Relaxed structures from a DFT study of amorphous Ti47N33O20

They can include metastable forms and reference structures, such as a clean host or a free molecule. Learned potentials proposed many of the starting structures, and made any amorphous part.

A host's cell (N40O24Ti56), relaxed in r2SCAN with forces of up to 0.12 eV/Å left:
120
Lattice="10.7006 -0.3359 0.0496 -0.3339 10.9303 0.0815 0.0476 0.0807 11.099" pbc="T T T"
O 7.287 1.192 0.052
Ti 1.642 2.342 0.5
O 3.58 2.858 0.465
N 9.925 2.573 0.636
Ti 4.098 6.977 0.592
O 8.217 7.117 0.554
N 0.102 8.649 0.8
O 1.511 4.299 0.936
Ti 10.28 4.517 0.95
N 3.346 9.042 1.284
N 9.075 10.608 1.287
N 6.315 3.543 1.419
Ti 6.88 5.8 1.365
Ti 7.148 8.757 1.385
Ti 3.091 0.041 1.665
Ti 6.514 1.247 1.761
N 4.137 5.283 1.849
N 5.755 7.415 1.855
Ti 1.685 8.052 1.932
N 1.278 1.125 2.112
O 8.68 4.966 2.052
Ti 9.392 6.935 2.196
Ti 0.011 10.194 2.204
N 6.137 10.229 2.224
N 4.612 1.293 2.316
O 0.46 6.232 2.274
Ti 9.889 1.361 2.356
Ti 2.255 5.284 2.357
Ti 4.551 3.235 2.496
Ti 4.763 8.976 2.768
N 8.293 8.589 2.945
N 7.926 1.64 3.117
Ti 7.415 3.642 3.097
O 2.759 3.648 3.401
O 6.475 5.448 3.497
Ti 4.606 6.303 3.509
N 0.59 8.75 3.544
O 2.543 6.775 3.611
Ti 7.627 10.508 3.561
Ti 1.652 2.042 3.823
O -0.051 2.883 3.835
O 3.534 10.119 3.85
O 9.608 10.644 3.872
Ti 7.169 7.245 3.978
N 9.283 6.673 4.215
Ti 4.885 0.849 4.293
N 5.694 3.025 4.262
Ti 0.636 6.887 4.52
N 5.341 8.012 4.459
Ti 9.502 8.639 4.644
N 1.563 0.337 4.772
Ti 1.958 9.53 4.846
O 6.653 0.118 4.928
N 8.287 3.866 5.087
Ti 7.422 2.058 5.205
Ti 3.825 3.264 5.176
O 4.304 5.315 5.228
Ti 10.046 3.056 5.675
O 0.121 5.343 5.67
Ti 10.501 -0.047 5.764
O 1.887 2.826 5.804
Ti 6.261 4.551 5.76
Ti 8.835 5.59 5.754
N 7.16 6.627 5.939
N 1.283 7.951 6.015
N 9.025 1.216 6.084
N 4.467 1.513 6.11
Ti 5.775 7.884 6.326
Ti 2.507 0.958 6.397
Ti 7.449 10.348 6.521
N 9.291 9.225 6.635
O 2.915 9.981 6.659
O 6.753 2.878 6.926
Ti 3.851 5.398 7.126
O 5.62 9.682 7.246
O 4.116 7.356 7.322
N 0.756 0.731 7.389
Ti 2.48 8.288 7.414
Ti 4.604 0.131 7.602
N 10.513 3.194 7.646
Ti 8.421 7.638 7.559
Ti 4.902 2.874 7.734
Ti 1.952 3.334 7.725
N 5.63 4.98 7.786
Ti 0.069 5.447 7.775
N 2.081 5.34 7.928
N 8.812 5.643 7.877
Ti 9.572 1.23 8.067
O 7.818 -0.012 8.251
N 3.248 1.693 8.33
Ti 7.397 4.223 8.34
Ti -0.166 9.752 8.269
O 6.722 7.704 8.421
N 1.702 8.982 9.068
Ti 6.762 1.287 9.238
N 8.472 2.442 9.241
Ti 1.491 1.102 9.29
Ti 5.609 6.343 9.349
N 9.647 7.856 9.264
Ti 6.061 9.379 9.274
N 10.214 -0.245 9.558
N 5.16 -0.054 9.649
N 5.723 2.909 9.716
N 1.542 3.111 9.702
Ti 10.271 3.296 9.708
Ti 2.071 5.042 10.03
N 0.116 5.67 10.031
Ti 8.886 6.072 9.979
Ti 4.132 1.588 10.089
O 4.776 8.171 10.097
N 3.946 5.645 10.171
Ti 0.669 7.746 10.217
N 6.957 5.237 10.253
Ti 3.264 9.68 10.409
O 7.341 9.414 10.622
Ti 9.303 1.004 10.822
N 2.546 0.485 10.915
Ti 7.624 3.382 10.866
Ti 9.358 9.207 10.874
Ti 5.016 4.224 11.058

A host's cell (N40O24Ti56), relaxed in r2SCAN with forces of up to 0.16 eV/Å left:
120
Lattice="10.7849 -0.0208 0.0232 -0.0205 10.891 -0.2182 0.0229 -0.219 10.8718" pbc="T T T"
O 1.086 9.767 -0.086
Ti 10.526 4.913 0.054
N 8.607 8.502 0.076
Ti 6.145 1.757 0.177
O 5.746 3.723 0.26
N 3.648 6.712 0.4
N 7.982 2.484 0.471
O 1.979 1.278 0.716
Ti 10.568 8.447 0.714
O 1.656 4.67 0.877
Ti 0.197 0.925 0.96
Ti 5.06 5.401 1.056
N 5.933 9.079 1.236
Ti 2.732 10.412 1.222
N 4.63 1.191 1.307
Ti 7.158 7.496 1.29
Ti 7.903 10.003 1.363
N 8.696 5.155 1.555
Ti 1.793 6.542 1.629
O 9.785 10.449 1.621
Ti 9.209 3.173 1.701
Ti 4.325 7.912 1.981
O 3.868 4.505 2.386
N 0.181 7.632 2.407
N 10.659 2.129 2.508
Ti 1.298 3.694 2.511
N 5.851 6.502 2.584
Ti 5.336 10.546 2.624
Ti 4.365 2.554 2.708
N 1.337 10.716 2.691
O 7.24 0.547 2.757
Ti 10.109 5.685 2.942
N 8.021 8.678 2.92
N 3.611 9.645 2.931
O 6.054 3.419 3.076
Ti 7.316 5.027 3.078
N 2.929 7.11 3.415
Ti 1.699 8.816 3.378
N 2.555 2.429 3.471
O 8.392 3.368 3.513
Ti 10.616 0.624 3.747
Ti 4.371 5.686 3.86
Ti 9.664 8.081 3.882
N 4.973 1.245 4.008
Ti 6.758 7.648 4.028
Ti 6.957 1.973 4.107
Ti 2.922 0.526 4.186
N 8.48 6.233 4.239
Ti 7.833 10.311 4.242
N 0.383 4.468 4.308
N 5.941 9.6 4.358
N 8.801 1.164 4.716
Ti 1.788 5.988 4.658
Ti 4.099 8.79 4.824
Ti 9.738 3.086 4.929
O 5.976 5.26 5.063
Ti 1.869 3.115 5.173
O 2.175 9.655 5.177
N 0.272 1.695 5.447
N 3.132 4.751 5.431
Ti 10.134 5.935 5.741
Ti 5.235 0.401 5.794
N 9.879 7.939 5.788
N 3.375 1.121 6.027
O 7.08 7.656 5.998
O 6.662 1.744 6.089
O 4.3 7.115 6.108
O 8.213 10.134 6.104
Ti 7.457 5.663 6.22
Ti 0.85 8.537 6.189
N 8.885 4.311 6.293
Ti 9.384 0.828 6.64
N 1.174 6.546 6.634
Ti 1.528 0.851 6.692
Ti 4.672 5.059 6.685
N 4.711 9.725 6.672
Ti 8.538 8.514 7.006
O 0.026 10.466 6.969
N 1.858 2.833 7.212
Ti 1.921 4.795 7.336
Ti 5.656 8.197 7.302
O 5.119 3.348 7.457
Ti 2.971 7.193 7.601
Ti 3.617 1.909 7.841
O 6.228 6.02 7.774
Ti 6.656 2.043 7.985
O 10.155 2.267 8.129
Ti 9.48 4.183 8.173
N 1.792 8.658 8.193
Ti 3.435 9.849 8.228
N 3.576 5.343 8.342
O 8.115 0.716 8.386
O 9.808 8.493 8.604
N 7.092 8.717 8.567
N 2.15 0.6 8.676
Ti 0.145 6.666 8.749
N 4.355 8.081 8.847
Ti 0.709 10.119 8.823
N 7.708 3.396 8.865
N 0.702 4.613 8.993
Ti 1.193 2.662 9.07
N 5.255 1.541 9.288
Ti 4.797 3.66 9.415
Ti 8.475 9.816 9.432
Ti 4.998 6.355 9.462
N 9.202 5.581 9.606
Ti 7.953 7.059 9.552
Ti 9.011 1.908 9.726
N 3.04 3.051 9.745
Ti 2.449 5.158 10.04
O 10.015 0.174 10.121
Ti 5.571 9.224 10.186
N 3.732 9.998 10.217
Ti 2.648 8.134 10.265
Ti 3.521 1.085 10.384
Ti 7.715 4.363 10.61
N 6.582 6.016 10.606
O 7.051 10.643 10.572
N 0.903 6.826 10.665
O 10.674 2.55 10.805

A host's cell (N40O24Ti56), relaxed in r2SCAN with forces of up to 0.22 eV/Å left:
120
Lattice="10.646 -0.0632 -0.068 -0.0619 10.9038 0.0341 -0.0683 0.033 10.945" pbc="T T T"
Ti 1.313 0.03 0.287
Ti 9.864 8.938 0.264
O 9.596 2.175 0.4
Ti 5.427 4.013 0.468
N 1.509 8.998 0.692
Ti 5.401 0.28 0.772
Ti 8.107 0.915 0.9
O 1.06 4.505 0.896
O 7.363 2.839 1.117
Ti 3.435 2.182 1.235
O 3.464 7.159 1.173
N 5.41 9.176 1.324
Ti 1.376 7.122 1.401
Ti 5.308 7.169 1.416
N 6.567 5.59 1.46
Ti 8.697 6.521 1.541
O 8.707 10.054 1.544
N 3.433 0.235 1.568
Ti 0.6 2.598 1.577
Ti 3.226 9.138 1.785
Ti 2.82 4.649 1.919
N 10.252 7.838 2.005
N 0.541 0.534 2.054
N 4.665 3.591 2.309
N 6.756 0.556 2.368
Ti 6.988 9.497 2.517
Ti 6.31 2.456 2.623
N 2.193 2.767 2.87
O 7.861 7.76 2.865
Ti 10.227 9.868 2.89
O 1.998 6.113 3.023
Ti 2.13 0.673 3.137
O 10.013 3.018 3.125
O 9.212 5.531 3.16
Ti 5.649 5.125 3.273
Ti 4.814 0.089 3.368
O 5.226 7.092 3.508
N 3.085 9.665 3.786
Ti 9.788 7.255 3.93
Ti 3.922 2.779 4.093
Ti 1.974 7.894 4.113
O 8.949 10.684 4.131
Ti 8.726 3.984 4.231
N 6.172 9.621 4.237
Ti 0.88 2.915 4.32
N 5.552 1.694 4.506
Ti 6.973 7.355 4.536
Ti 7.291 0.634 4.552
N 0.416 9.031 4.666
Ti 2.578 5.354 4.764
N 6.976 5.416 4.939
N 1.048 1.069 4.973
N 4.43 4.448 5.029
Ti 4.522 8.722 5.033
O 0.665 6.515 5.163
Ti 6.361 3.439 5.449
N 8.299 2.069 5.538
N 3.276 7.136 5.469
N 8.615 7.739 5.507
Ti 1.887 10.288 5.598
Ti 9.822 0.541 5.788
N 1.717 3.916 5.883
O 3.464 2.021 6.029
N 9.473 4.407 6.028
Ti 4.97 6.113 5.959
O 3.974 10.145 6.22
N 5.952 7.837 6.255
Ti 10.353 8.3 6.409
O 6.763 0.087 6.492
Ti 5.134 1.095 6.54
Ti 8.204 5.875 6.599
Ti 7.439 9.18 6.612
Ti 0.411 5.372 6.665
Ti 1.598 2.106 6.776
Ti 3.763 3.812 6.899
Ti 8.922 2.815 7.157
N 9.321 9.919 7.227
O 2.136 0.318 7.385
N 5.658 2.837 7.363
Ti 2.696 7.01 7.406
N 10.491 1.582 7.479
N 9.881 6.591 7.633
N 1.473 8.722 7.613
N 4.405 5.7 7.924
Ti 6.151 4.649 8.14
Ti 3.398 9.877 8.075
Ti 0.417 10.445 8.164
O 1.545 5.465 8.282
Ti 5.651 7.522 8.254
O 4.68 0.558 8.412
O 2.655 2.974 8.42
N 7.322 6.271 8.413
N 7.044 9.079 8.541
Ti 8.597 7.724 8.822
N 3.647 8.119 8.844
N 8.29 1.979 8.925
Ti 8.265 10.807 8.958
Ti 6.195 1.952 9.235
O 10.334 3.856 9.287
Ti 3.172 1.49 9.495
Ti 10.363 1.835 9.514
Ti -0.036 5.911 9.533
O 10.402 7.876 9.731
Ti 1.77 8.474 9.727
O 2.473 10.492 9.741
N 6.607 3.95 9.861
Ti 1.779 4.078 10.046
Ti 3.811 6.317 9.955
N 10.123 10.724 10.009
N 5.502 7.305 10.326
N 6.902 0.209 10.41
Ti 8.461 3.502 10.363
Ti 7.015 6 10.44
O 1.695 6.59 10.42
Ti 6.605 8.98 10.461
N 4.702 2.004 10.639
N 1.654 2.094 10.775
O 8.983 5.365 10.849
N 3.511 4.504 10.934
N 8.072 7.798 10.905

A host's cell (N40O24Ti56), relaxed in r2SCAN with forces of up to 0.14 eV/Å left:
120
Lattice="10.8884 -0.0926 -0.0465 -0.0935 10.852 -0.0306 -0.0482 -0.0314 11.042" pbc="T T T"
Ti 6.219 4.993 0.405
N 8.363 4.687 0.48
Ti 8.621 6.607 0.46
N 2.789 10.244 0.49
Ti 4.226 2.905 0.59
Ti 3.474 6.998 0.643
N 0.896 4.746 0.721
Ti 0.641 6.75 0.676
O 3.975 5.227 0.819
N 7.972 8.598 0.827
Ti 0.826 10.463 0.814
Ti 1.169 2.592 0.859
N 9.583 10.691 0.891
Ti 7.588 -0.046 1.044
N 9.99 2.7 0.966
Ti 7.87 2.884 1.043
Ti 4.657 9.829 1.06
O 4.835 1.134 1.377
N 5.97 3.602 1.83
O 6.828 6.275 2.009
N 9.939 6.701 2.035
N 2.827 2.94 2.134
Ti 10.168 4.478 2.145
Ti 2.331 4.786 2.078
O 2.178 6.938 2.134
O 4.561 7.986 2.088
Ti 3.092 0.864 2.341
N 1.06 0.969 2.325
Ti 6.578 8.168 2.276
Ti 9.471 8.996 2.253
Ti 9.925 1.196 2.404
O 0.59 9.008 2.361
O 6.074 10.116 2.448
N 7.8 1.442 2.602
Ti 5.883 2.033 2.885
N 3.089 9.952 3.38
Ti 0.577 7.22 3.544
N 8.509 4.577 3.598
N 0.93 4.888 3.584
Ti 6.11 4.93 3.635
Ti 8.51 6.546 3.591
Ti 1.289 2.565 3.659
Ti 3.355 8.109 3.701
N 7.996 8.529 3.745
Ti 7.715 10.515 3.746
Ti 1.03 10.245 3.843
N 9.801 10.468 3.811
O 4.302 1.465 3.948
N 10.261 2.533 4.017
Ti 8.211 2.742 4.19
N 4.116 5.072 4.18
N 6.295 3.186 4.624
Ti 10.201 4.55 4.731
O 6.703 6.487 4.669
Ti 4.532 10.46 4.693
Ti 4.32 3.159 4.941
N 9.963 6.657 4.919
Ti 2.362 5.128 4.974
N 2.198 7.144 5.056
Ti 9.587 8.831 5.147
N 6.408 10.651 5.129
N 4.645 8.469 5.226
Ti 10.171 0.954 5.346
O 2.298 2.947 5.309
Ti 6.701 8.38 5.416
N 0.937 10.334 5.862
N 8.431 1.909 6.063
Ti 4.126 6.73 6.234
Ti 1.918 1.218 6.272
O 3.867 0.141 6.369
Ti 1.338 8.335 6.527
Ti 6.643 2.767 6.64
N 10.205 4.465 6.606
Ti 7.677 0.119 6.686
N 4.6 2.858 6.801
O 2.937 5.205 6.828
Ti 9.896 6.401 6.827
O 0.123 1.579 7.144
N 10.153 8.448 7.101
Ti 4.585 9.294 7.206
N 5.463 5.7 7.267
Ti 9.425 3.019 7.429
N 6.486 9.133 7.473
N 0.759 6.665 7.7
N 3.36 7.763 7.746
Ti 10.61 10.317 7.667
O 8.256 6.615 7.797
Ti 8.315 8.552 7.934
Ti 4.468 1.249 7.983
N 6.468 1.22 7.975
Ti 4.323 4.304 8.044
N 7.649 3.734 8.104
O 2.478 1.535 8.198
Ti 6.838 5.457 8.49
Ti 2.286 6.135 8.501
O 1.298 9.4 8.499
N 8.912 10.623 8.653
O 3.927 10.355 8.846
O 2.48 4.282 9.07
Ti 1.288 2.745 9.186
N 10.238 2.97 9.201
Ti 0.19 7.89 9.185
Ti 7.183 0.074 9.385
Ti 2.97 8.741 9.404
Ti 6.477 2.734 9.47
N 5.476 4.443 9.664
O 4.524 1.965 9.906
Ti 2.864 0.746 10.123
O 10.058 6.231 10.225
O 6.906 6.525 10.216
N 2.002 7.151 10.265
N 0.91 1.047 10.394
Ti 9.74 1.331 10.425
Ti 9.194 9.428 10.371
Ti 6.504 8.365 10.509
Ti 10.06 4.26 10.609
O 4.49 8.19 10.576
N 7.621 1.547 10.658
O 5.912 10.251 10.749
O 0.008 8.708 10.963
